Relaxed structures: F-43m GaSb(110) on R-3 ZnPtF6(01-12)

4 cells of GaSb(110) on 4 of ZnPtF6(01-12), with [1-1-2] along [20-2-1]; the film is strained by +4.4% and −4.5% in the plane and −0.1% along its normal. The learned potential PET-MAD placed the film on the substrate, for up to three pairs of terminations. DFT then relaxed up to 6 Å on each side of the interface, with the rest of the substrate held and the rest of the film rigid, and the same atoms of each slab alone.

The interface (120 F, 44 Ga, 20 Pt, 44 Sb and 20 Zn atoms), relaxed in r2SCAN+rVV10:
248
Lattice="4.8846 5.3852 0 -9.7692 10.7705 0 0 0 56" pbc="T T F"
F -1.718 4.907 7.147
F 3.167 4.907 7.147
F -6.603 10.292 7.147
F -1.718 10.292 7.147
F 1.583 2.999 8.299
F -4.011 5.687 8.319
F 0.874 5.687 8.319
F -3.301 8.384 8.299
F 1.583 8.384 8.299
F -8.896 11.072 8.319
F -4.011 11.072 8.319
F -3.301 13.769 8.299
Pt -2.444 4.661 8.873
Pt 2.44 4.661 8.873
Pt -7.329 10.046 8.873
Pt -2.444 10.046 8.873
Zn 0.079 1.945 9.058
Zn -4.805 7.33 9.058
Zn 0.079 7.33 9.058
Zn -4.805 12.716 9.058
F -0.873 3.636 9.402
F -1.604 6.336 9.427
F 3.281 6.336 9.427
F -5.757 9.021 9.402
F -0.872 9.021 9.402
F -6.488 11.722 9.427
F -1.604 11.722 9.427
F -5.757 14.407 9.402
F -3.208 4.379 10.694
F 1.676 4.379 10.694
F -8.093 9.764 10.694
F -3.208 9.764 10.694
F 0.845 1.685 10.845
F -4.04 7.071 10.845
F 0.845 7.071 10.845
F -4.04 12.456 10.845
F -1.558 2.418 11.969
F -0.798 5.148 11.987
F 4.087 5.148 11.987
F -6.443 7.803 11.969
F -1.558 7.803 11.969
F -5.683 10.534 11.987
F -0.798 10.534 11.987
F -6.443 13.188 11.969
Zn -2.45 4.13 12.544
Zn 2.434 4.13 12.544
Zn -7.335 9.515 12.544
Zn -2.45 9.515 12.544
Pt 0.007 1.435 12.587
Pt -4.877 6.82 12.587
Pt 0.007 6.82 12.587
Pt -4.877 12.205 12.587
F 0.798 3.119 13.147
F -4.087 8.504 13.147
F 0.797 8.504 13.147
F -4.087 13.889 13.147
F -3.296 5.849 13.162
F 1.589 5.849 13.162
F -8.18 11.234 13.162
F -3.296 11.234 13.162
F -0.791 1.187 14.339
F -5.676 6.572 14.339
F -0.791 6.572 14.339
F -5.676 11.957 14.339
F -1.651 3.893 14.406
F 3.234 3.893 14.406
F -6.535 9.278 14.406
F -1.651 9.278 14.406
F 1.645 1.961 15.598
F -4.031 4.616 15.583
F 0.853 4.616 15.583
F -3.24 7.346 15.598
F 1.645 7.346 15.598
F -8.916 10.001 15.583
F -4.031 10.001 15.583
F -3.24 12.731 15.598
Zn 0 0.955 16.174
Pt -2.442 3.647 16.174
Pt 2.442 3.647 16.174
Zn -4.885 6.34 16.174
Zn 0 6.34 16.174
Pt -7.327 9.033 16.174
Pt -2.442 9.033 16.174
Zn -4.885 11.725 16.174
F -0.853 2.679 16.766
F -1.645 5.334 16.751
F 3.24 5.334 16.751
F -5.738 8.064 16.766
F -0.853 8.064 16.766
F -6.529 10.719 16.751
F -1.645 10.719 16.751
F -5.738 13.449 16.766
F 1.651 3.402 17.942
F -3.234 8.787 17.942
F 1.651 8.787 17.942
F -3.234 14.173 17.942
F -4.093 6.108 18.01
F 0.791 6.108 18.01
F -8.978 11.493 18.01
F -4.093 11.493 18.01
F -0.797 4.176 19.202
F -1.589 6.831 19.187
F 3.296 6.831 19.187
F -5.682 9.561 19.202
F -0.798 9.561 19.202
F -6.474 12.216 19.187
F -1.589 12.216 19.187
F -5.682 14.947 19.202
Pt -0.011 0.472 19.754
Zn -2.448 3.175 19.815
Zn 2.432 3.17 19.768
Pt -4.893 5.862 19.761
Pt -0.013 5.861 19.759
Zn -7.32 8.539 19.779
Pt -4.885 11.242 19.768
Zn -2.408 8.54 19.879
F 0.817 2.127 20.349
F -3.338 4.894 20.402
F 1.552 4.869 20.382
F -4.111 7.539 20.362
F 0.805 7.518 20.355
F -8.223 10.238 20.377
F -3.33 10.28 20.396
F -4.083 12.909 20.371
F -1.614 2.874 21.535
F -0.839 5.617 21.504
F 4.029 5.568 21.485
F -5.646 10.967 21.545
F -0.812 11.054 21.521
F -1.608 8.385 21.58
F -6.702 8.286 21.722
F -6.593 13.678 21.658
F -8.139 11.595 22.813
F 0.852 3.552 22.927
F 1.033 8.976 23.027
F 1.715 6.275 23.094
F -3.136 11.69 23.115
Zn 4.787 5.29 23.241
Zn -0.024 5.394 23.238
F -3.897 8.992 23.217
Zn 0.073 10.663 23.205
F -4.027 14.364 23.223
F -3.133 6.25 23.278
Zn -4.797 10.667 23.316
Pt -7.344 13.272 23.405
Pt -2.257 2.593 23.563
Pt -7.227 8.023 23.578
Pt -2.276 7.978 23.768
F 3.251 4.188 23.954
F -5.6 7.036 23.98
F -6.428 9.732 24.044
F -5.732 12.305 23.973
F -1.354 4.267 24.118
F -1.336 9.713 24.146
F -0.718 1.485 24.152
F -0.671 6.923 24.315
F 1.681 1.991 25.179
F -2.745 13.219 25.518
F 2.327 8.05 25.778
F -1.991 8.815 26.36
Sb -4.277 6.605 26.637
Sb -5.351 10.686 26.735
Sb 3.331 4.179 26.892
Ga -6.322 8.273 27.095
Ga -7.263 12.481 27.105
Ga -0.715 9.777 27.214
Sb 1.29 7.918 27.485
Ga 1.16 5.336 27.644
Ga -3.028 6.87 29
Sb 0.608 1.276 29.064
Ga -4.212 10.911 29.12
Sb -3.156 13.319 29.139
Ga -5.237 15.002 29.229
Ga -1.62 2.74 29.259
Sb -0.869 5.22 29.279
Sb -2.095 9.299 29.401
Sb 2.962 3.938 31.346
Sb -4.403 6.609 31.312
Ga -6.557 8.212 31.326
Sb -5.651 10.665 31.344
Ga -7.78 12.286 31.329
Ga 0.774 5.489 31.373
Sb 1.68 7.926 31.384
Ga -0.433 9.567 31.408
Sb 0.471 1.209 33.51
Ga -1.672 2.821 33.51
Sb -0.75 5.248 33.51
Ga -2.893 6.86 33.51
Sb -1.971 9.287 33.51
Ga -4.114 10.899 33.51
Sb -3.192 13.326 33.51
Ga -5.335 14.938 33.51
Sb 2.913 3.902 35.668
Ga 0.771 5.514 35.667
Sb -4.414 6.594 35.668
Sb 1.692 7.941 35.668
Ga -6.556 8.207 35.667
Ga -0.451 9.553 35.667
Sb -5.635 10.633 35.668
Ga -7.778 12.245 35.667
Sb 0.471 1.209 37.825
Ga -1.672 2.821 37.825
Sb -0.75 5.248 37.825
Ga -2.893 6.86 37.825
Sb -1.971 9.287 37.825
Ga -4.114 10.899 37.825
Sb -3.192 13.326 37.825
Ga -5.335 14.938 37.825
Sb 2.913 3.902 39.983
Ga 0.771 5.514 39.982
Sb -4.414 6.594 39.983
Sb 1.692 7.941 39.983
Ga -6.556 8.207 39.982
Ga -0.451 9.553 39.982
Sb -5.635 10.633 39.983
Ga -7.778 12.245 39.982
Sb 0.471 1.209 42.14
Ga -1.672 2.821 42.14
Sb -0.75 5.248 42.14
Ga -2.893 6.86 42.14
Sb -1.971 9.287 42.14
Ga -4.114 10.899 42.14
Sb -3.192 13.326 42.14
Ga -5.335 14.938 42.14
Sb 2.935 3.899 44.316
Ga 0.785 5.505 44.281
Sb -4.391 6.592 44.316
Sb 1.714 7.938 44.316
Ga -6.542 8.197 44.281
Ga -0.436 9.544 44.281
Sb -5.613 10.631 44.316
Ga -7.763 12.236 44.281
Sb 0.464 1.196 46.423
Sb -0.757 5.235 46.423
Sb -1.978 9.274 46.423
Sb -3.199 13.313 46.423
Ga -1.693 2.802 46.547
Ga -2.914 6.84 46.547
Ga -4.135 10.879 46.547
Ga -5.356 14.918 46.547
Ga 1.225 5.647 48.081
Ga -6.102 8.34 48.081
Ga 0.003 9.686 48.081
Ga -7.324 12.379 48.081
Sb 3.1 3.99 48.871
Sb -4.227 6.683 48.871
Sb 1.878 8.029 48.871
Sb -5.448 10.722 48.871

The strained slab of F-43m GaSb(110) alone (44 Ga and 44 Sb atoms), relaxed in r2SCAN+rVV10:
88
Lattice="4.8846 5.3852 0 -9.7692 10.7705 0 0 0 35.84" pbc="T T F"
Sb 3.062 3.862 6.882
Sb -4.267 6.552 6.884
Sb 1.841 7.899 6.882
Sb -5.488 10.593 6.883
Ga 1.176 5.518 7.657
Ga -6.152 8.212 7.658
Ga -0.045 9.556 7.658
Ga -7.373 12.252 7.657
Ga -1.731 2.659 9.21
Ga -2.952 6.698 9.211
Ga -4.173 10.737 9.211
Ga -5.395 14.776 9.21
Sb 0.418 1.06 9.324
Sb -0.803 5.099 9.324
Sb -2.024 9.137 9.325
Sb -3.246 13.177 9.324
Sb 2.904 3.766 11.426
Sb -4.423 6.458 11.427
Sb 1.683 7.804 11.426
Sb -5.644 10.497 11.426
Ga 0.752 5.37 11.468
Ga -6.575 8.062 11.468
Ga -0.468 9.408 11.468
Ga -7.796 12.101 11.468
Sb 0.439 1.07 13.605
Ga -1.703 2.682 13.605
Sb -0.782 5.109 13.605
Ga -2.925 6.721 13.605
Sb -2.003 9.148 13.605
Ga -4.146 10.76 13.605
Sb -3.224 13.187 13.605
Ga -5.367 14.799 13.605
Sb 2.882 3.762 15.763
Ga 0.739 5.374 15.762
Sb -4.445 6.455 15.763
Sb 1.661 7.801 15.763
Ga -6.588 8.067 15.762
Ga -0.482 9.413 15.762
Sb -5.666 10.494 15.763
Ga -7.809 12.106 15.762
Sb 0.439 1.07 17.92
Ga -1.703 2.682 17.92
Sb -0.782 5.109 17.92
Ga -2.925 6.721 17.92
Sb -2.003 9.148 17.92
Ga -4.146 10.76 17.92
Sb -3.224 13.187 17.92
Ga -5.367 14.799 17.92
Sb 2.882 3.762 20.078
Ga 0.739 5.374 20.077
Sb -4.445 6.455 20.078
Sb 1.661 7.801 20.078
Ga -6.588 8.067 20.077
Ga -0.482 9.413 20.077
Sb -5.666 10.494 20.078
Ga -7.809 12.106 20.077
Sb 0.439 1.07 22.235
Ga -1.703 2.682 22.235
Sb -0.782 5.109 22.235
Ga -2.925 6.721 22.235
Sb -2.003 9.148 22.235
Ga -4.146 10.76 22.235
Sb -3.224 13.187 22.235
Ga -5.367 14.799 22.235
Sb 2.904 3.76 24.411
Ga 0.753 5.365 24.376
Sb -4.423 6.452 24.411
Sb 1.683 7.799 24.411
Ga -6.574 8.058 24.376
Ga -0.468 9.404 24.376
Sb -5.644 10.491 24.411
Ga -7.795 12.097 24.376
Sb 0.432 1.056 26.518
Sb -0.789 5.095 26.518
Sb -2.01 9.134 26.518
Sb -3.231 13.173 26.518
Ga -1.724 2.662 26.642
Ga -2.945 6.701 26.642
Ga -4.166 10.74 26.642
Ga -5.388 14.779 26.642
Ga 1.193 5.508 28.176
Ga -6.134 8.2 28.176
Ga -0.028 9.546 28.176
Ga -7.355 12.239 28.176
Sb 3.068 3.851 28.966
Sb -4.259 6.543 28.966
Sb 1.847 7.889 28.966
Sb -5.48 10.582 28.966
